Relaxed crystal structures

SrAg2SiTe4 (I-42m), relaxed in r2SCAN+rVV10:
{"group": "I-42m", "cell": {"a": 7.569, "c": 8.445}, "sites": [["Ag", "4d", 0, 0.5, 0.25], ["Sr", "2a", 0, 0, 0], ["Si", "2b", 0, 0, 0.5], ["Te", "8i", 0.1953, 0.1953, 0.3353]]}

MgAu2SiTe4 (I-42m), relaxed in r2SCAN+rVV10:
{"group": "I-42m", "cell": {"a": 6.291, "c": 12.181}, "sites": [["Au", "4d", 0, 0.5, 0.25], ["Mg", "2a", 0, 0, 0], ["Si", "2b", 0, 0, 0.5], ["Te", "8i", 0.2309, 0.2309, 0.3768]]}

AgInSi2Sb4 (I-42m), relaxed in r2SCAN+rVV10:
{"group": "I-42m", "cell": {"a": 6.105, "c": 12.738}, "sites": [["Si", "4d", 0, 0.5, 0.25], ["Ag", "2a", 0, 0, 0], ["In", "2b", 0, 0, 0.5], ["Sb", "8i", 0.2598, 0.2598, 0.3687]]}

CdSiSb2 (P-4m2), relaxed in r2SCAN+rVV10:
{"group": "P-4m2", "cell": {"a": 4.317, "c": 6.452}, "sites": [["Cd", "1a", 0, 0, 0], ["Si", "1c", 0.5, 0.5, 0.5], ["Sb", "2g", 0, 0.5, 0.2669]]}

HgGa2SiSb4 (I-42m), relaxed in r2SCAN+rVV10:
{"group": "I-42m", "cell": {"a": 6.194, "c": 12.142}, "sites": [["Ga", "4d", 0, 0.5, 0.25], ["Hg", "2a", 0, 0, 0], ["Si", "2b", 0, 0, 0.5], ["Sb", "8i", 0.2372, 0.2372, 0.3734]]}
